Relaxed surfaces of La2O3 (P-3m1)

Miller indices refer to the conventional cell with roughly a = 3.9 Å, c = 6.1 Å. A slab's termination, or an adsorbate's site, needn't be the most stable one. Unless it was free, the lattice is the bulk crystal's, which may come from another functional.

A (01-11) slab (6 La and 9 O atoms), relaxed in r2SCAN:
15
Lattice="3.9353 0 0 -1.9676 7.0105 0 0 0 23.4597" pbc="T T F"
O 1.968 3.943 7.918
La 0 5.06 8.519
O 0 0.128 8.91
La 1.968 1.888 9.064
O 0 2.991 9.733
O 0 5.631 10.767
La 1.968 6.791 11.413
O 1.968 1.657 11.73
La 0 3.533 12.046
O 1.968 4.693 12.693
O 0 0.323 13.727
La 1.968 1.426 14.396
O 0 3.186 14.549
La 1.968 5.265 14.94
O 0 6.381 15.542

A (01-11) slab with OH added as an adsorbate (1 H, 12 La and 19 O atoms, net moment 1 μB), relaxed in r2SCAN with the first 16 atoms held:
32
Lattice="1.9676 7.0105 0 -7.8706 0 0 0 0 23.4597" pbc="T T F"
O -5.903 3.943 6.668
O -1.968 3.943 6.668
La -3.935 5.06 7.269
La 0 5.06 7.269
O -3.935 0.128 7.66
O 0 0.128 7.66
La -5.903 1.888 7.814
La -1.968 1.888 7.814
O -3.935 2.991 8.483
O 0 2.991 8.483
O -3.935 5.631 9.517
O 0 5.631 9.517
La -5.903 6.791 10.163
La -1.968 6.791 10.163
O -5.903 1.657 10.48
O -1.968 1.657 10.48
La -3.95 3.53 10.754
La -0.004 3.525 10.816
O -2.007 4.71 11.423
O -5.885 4.644 11.492
O 0.024 0.321 12.472
O -3.923 0.37 12.496
La -5.916 1.374 13.229
La -1.892 1.402 13.157
O -0.204 3.222 13.246
O -3.7 3.312 13.327
La -1.907 5.274 13.695
La -5.892 5.213 13.787
O -3.921 6.348 14.306
O 0.04 6.386 14.33
O -5.394 3.046 15.009
H -4.697 2.938 15.662

A (01-11) slab with OH added as an adsorbate (1 H, 12 La and 19 O atoms, net moment 1 μB), relaxed in r2SCAN with the first 16 atoms held:
32
Lattice="1.9676 7.0105 0 -7.8706 0 0 0 0 23.4597" pbc="T T F"
O -5.903 3.943 6.668
O -1.968 3.943 6.668
La -3.935 5.06 7.269
La 0 5.06 7.269
O -3.935 0.128 7.66
O 0 0.128 7.66
La -5.903 1.888 7.814
La -1.968 1.888 7.814
O -3.935 2.991 8.483
O 0 2.991 8.483
O -3.935 5.631 9.517
O 0 5.631 9.517
La -5.903 6.791 10.163
La -1.968 6.791 10.163
O -5.903 1.657 10.48
O -1.968 1.657 10.48
La -3.98 3.49 10.768
La -0.012 3.648 10.826
O -2.099 4.635 11.435
O -5.848 4.689 11.438
O -0.043 6.106 12.224
O -3.997 0.35 12.545
O -7.718 0.325 12.554
La -1.893 1.359 13.005
La -5.88 1.44 13.25
O -0.099 3.154 13.334
O -4.051 3.321 13.368
La -1.956 5.189 13.646
La -5.797 5.224 13.672
O -3.887 6.328 14.363
O 0.048 6.472 14.877
H 0.037 6.673 15.818
